Relaxed point defects in NbTi5N4 (Pmmm)

Each is one defect in a periodic cell, named by the atoms that it adds and removes. Nearby atoms may have rearranged, and its site needn't be the most stable one. Unless it was free, the lattice is the bulk crystal's, which may come from another functional.

Cu in place of one Ti atom (CuN32Nb8Ti39), relaxed in r2SCAN:
80
Lattice="-6.039 0 -8.3049 -6.039 0 8.3049 6.039 9.1818 0" pbc="T T T"
Nb -6.039 0.039 -6.229
N -4.485 1.502 -6.229
Ti -3.065 2.907 -6.229
Ti -3.02 6.221 -6.229
N -1.52 7.612 -6.229
Ti -7.509 1.701 -4.194
Ti -4.569 1.701 -4.194
N -3.035 3.096 -4.162
Ti -1.519 4.577 -4.156
N -3.027 6.066 -4.15
N 0 6.064 -4.161
Ti -1.514 7.495 -4.166
Ti 1.514 7.495 -4.166
N -6.039 3.123 -4.108
Ti -4.549 4.582 -4.123
N -7.547 1.57 -2.093
N -4.531 1.57 -2.093
N -1.508 1.57 -2.06
Ti -3.02 2.927 -2.076
Ti 0 2.933 -2.123
Ti -6.039 6.239 -2.057
Ti -3.02 6.237 -2.076
Ti 0 6.239 -2.095
N -4.528 7.602 -2.062
N -1.511 7.602 -2.09
N 1.511 7.602 -2.09
Nb -3.02 9.179 -2.076
Nb 0 9.18 -2.143
Nb 3.02 9.179 -2.076
Ti -6.039 2.933 -2.03
Ti -10.608 1.701 0.042
Ti -7.558 1.652 -0.005
Ti -4.52 1.652 -0.005
Ti -1.47 1.701 0.042
N -9.074 3.096 0.009
N -6.039 3.092 0.019
N -3.004 3.096 0.009
N 0 3.123 -0.044
Ti -7.558 4.577 0.004
Ti -4.52 4.577 0.004
Ti -1.49 4.582 -0.029
Ti 1.49 4.582 -0.029
N -6.039 6.064 0.008
N -3.012 6.066 -0.002
N 0 6.08 -0.011
N 3.012 6.066 -0.002
Ti -4.525 7.495 0.014
Ti -1.51 7.517 -0.015
Ti 1.51 7.517 -0.015
Ti 4.525 7.495 0.014
N -1.554 1.502 2.076
N -7.545 1.566 2.076
N -4.533 1.566 2.076
Ti -6.039 2.918 2.076
Ti -2.974 2.907 2.076
Cu 0 3.626 2.076
Ti -6.039 6.235 2.076
Ti -3.019 6.221 2.076
Ti 0 6.25 2.076
N -4.519 7.612 2.076
N -1.493 7.568 2.076
N 1.493 7.568 2.076
Nb -2.964 9.145 2.076
Nb 2.964 9.145 2.076
Nb 0 9.167 2.076
N -6.039 3.092 4.134
N -3.004 3.096 4.143
Ti -4.52 4.577 4.149
Ti -7.558 1.652 4.157
Ti -4.52 1.652 4.157
Ti -1.49 4.582 4.182
N -3.012 6.066 4.155
N 0 6.08 4.163
Ti -1.51 7.517 4.168
Ti 1.51 7.517 4.168
N -4.531 1.57 6.245
Ti -3.02 2.927 6.229
Ti -3.02 6.237 6.229
N -1.511 7.602 6.243
Nb 0 9.18 6.295

Cu in place of one Nb atom (CuN32Nb7Ti40), relaxed in r2SCAN:
80
Lattice="-6.039 0 -8.3049 -6.039 0 8.3049 6.039 9.1818 0" pbc="T T T"
N -4.523 1.53 -6.246
Ti -2.991 2.951 -6.241
Ti -3.042 6.234 -6.241
N -1.51 7.655 -6.246
Cu -6.035 0.002 -5.4
Ti -7.573 1.717 -4.171
Ti -4.499 1.718 -4.171
N -6.036 3.107 -4.175
N -3.004 3.117 -4.161
Ti -4.529 4.595 -4.205
Ti -1.504 4.59 -4.203
N -3.029 6.068 -4.161
N 0.003 6.078 -4.175
Ti -1.534 7.468 -4.171
Ti 1.54 7.468 -4.171
Nb -6.036 0.002 -2.181
Nb -9.06 0.002 -2.1
Nb -3.012 0.002 -2.101
N -7.546 1.588 -2.097
N -4.526 1.588 -2.097
N -1.505 1.587 -2.077
Ti -6.036 2.963 -2.092
Ti -3.013 2.96 -2.079
Ti 0.003 2.956 -2.068
Ti -6.036 6.229 -2.068
Ti -3.02 6.226 -2.079
Ti 0.003 6.223 -2.092
N -4.527 7.599 -2.076
N -1.507 7.597 -2.097
N 1.513 7.597 -2.097
Ti -10.555 1.67 0.016
Ti -7.54 1.663 -0.026
Ti -4.532 1.663 -0.026
Ti -1.517 1.67 0.016
N -9.055 3.1 -0.01
N -6.036 3.104 -0.014
N -3.017 3.1 -0.01
N 0.003 3.083 0.011
Ti -7.542 4.599 0.04
Ti -4.53 4.599 0.041
Ti -1.503 4.587 0.04
Ti 1.509 4.586 0.041
N -6.036 6.103 0.011
N -3.016 6.085 -0.01
N 0.003 6.081 -0.014
N 3.022 6.085 -0.01
Ti -4.516 7.516 0.016
Ti -1.501 7.523 -0.026
Ti 1.507 7.523 -0.026
Ti 4.522 7.516 0.016
Nb -9.063 0.002 2.073
Nb -6.036 0.002 2.065
Nb -3.009 0.002 2.073
N -1.51 1.531 2.059
N -7.544 1.573 2.067
N -4.527 1.574 2.067
Ti -6.036 2.928 2.062
Ti 0.003 2.867 2.068
Ti -3.042 2.951 2.064
Ti -2.991 6.234 2.064
Ti -6.036 6.318 2.068
Ti 0.003 6.257 2.062
N -1.505 7.612 2.067
N 1.512 7.612 2.067
N -4.523 7.655 2.059
N -6.036 3.107 4.146
N -3.029 3.117 4.144
Ti -4.529 4.59 4.1
Ti -1.504 4.595 4.102
N -3.004 6.068 4.144
N 0.003 6.078 4.146
Ti -7.539 1.675 4.153
Ti -4.532 1.675 4.153
Ti -1.5 7.51 4.153
Ti 1.507 7.511 4.153
N -4.527 1.587 6.228
Ti -3.02 2.96 6.226
Ti -3.013 6.226 6.226
N -1.505 7.599 6.228
Nb -6.036 0.002 6.259

Cu in place of one N atom (CuN31Nb8Ti40), relaxed in r2SCAN:
80
Lattice="-6.039 0 -8.3049 -6.039 0 8.3049 6.039 9.1818 0" pbc="T T T"
Nb -6.039 0.007 -6.15
N -4.522 1.564 -6.215
Ti -3.029 2.944 -6.247
Ti -3.007 6.254 -6.223
N -1.505 7.621 -6.215
N -3.02 3.122 -4.152
Ti -1.514 4.592 -4.185
N -3.02 6.06 -4.152
N 0 6.06 -4.157
Ti -7.563 1.688 -4.128
Ti -4.515 1.688 -4.128
N -6.039 3.118 -4.063
Ti -4.525 4.592 -4.12
Ti -1.502 7.486 -4.142
Ti 1.502 7.486 -4.142
Ti 0 2.889 -2.248
Nb -3.008 9.178 -2.184
Nb 3.008 9.178 -2.184
N -7.546 1.569 -2.074
N -4.532 1.569 -2.074
N -1.517 1.564 -2.09
Ti -3.01 2.944 -2.058
Ti 0 6.19 -2.053
Ti -6.039 6.264 -2.066
Ti -3.032 6.254 -2.082
N -4.534 7.621 -2.09
N -1.5 7.592 -2.078
N 1.5 7.592 -2.078
Nb 0 9.168 -2.131
Ti -6.039 2.933 -2.046
Ti -10.412 1.502 0
Ti -1.666 1.502 0
Ti -7.528 1.606 0
Ti -4.55 1.606 0
N -9.015 3.08 0
N -6.039 3.093 0
N -3.063 3.08 0
Cu 0 3.203 0
Ti -7.519 4.6 0
Ti -4.559 4.6 0
Ti -1.7 4.705 0
Ti 1.7 4.705 0
N -6.039 6.111 0
N -3.077 6.149 0
N 0 6.113 0
N 3.077 6.149 0
Ti -4.537 7.573 0
Ti -1.514 7.552 0
Ti 1.514 7.552 0
Ti 4.537 7.573 0
Ti -6.039 2.933 2.046
N -7.546 1.569 2.074
N -4.532 1.569 2.074
N -1.517 1.564 2.09
Ti -3.01 2.944 2.058
Ti 0 6.19 2.053
Ti -6.039 6.264 2.066
Ti -3.032 6.254 2.082
N -4.534 7.621 2.09
N -1.5 7.592 2.078
N 1.5 7.592 2.078
Nb 0 9.168 2.131
Ti 0 2.889 2.248
Nb -3.008 9.178 2.184
Nb 3.008 9.178 2.184
Ti -7.563 1.688 4.128
Ti -4.515 1.688 4.128
N -6.039 3.118 4.063
Ti -4.525 4.592 4.12
Ti -1.502 7.486 4.142
Ti 1.502 7.486 4.142
N -3.02 3.122 4.152
Ti -1.514 4.592 4.185
N -3.02 6.06 4.152
N 0 6.06 4.157
Nb -6.039 0.007 6.15
N -4.522 1.564 6.215
Ti -3.029 2.944 6.247
Ti -3.007 6.254 6.223
N -1.505 7.621 6.215
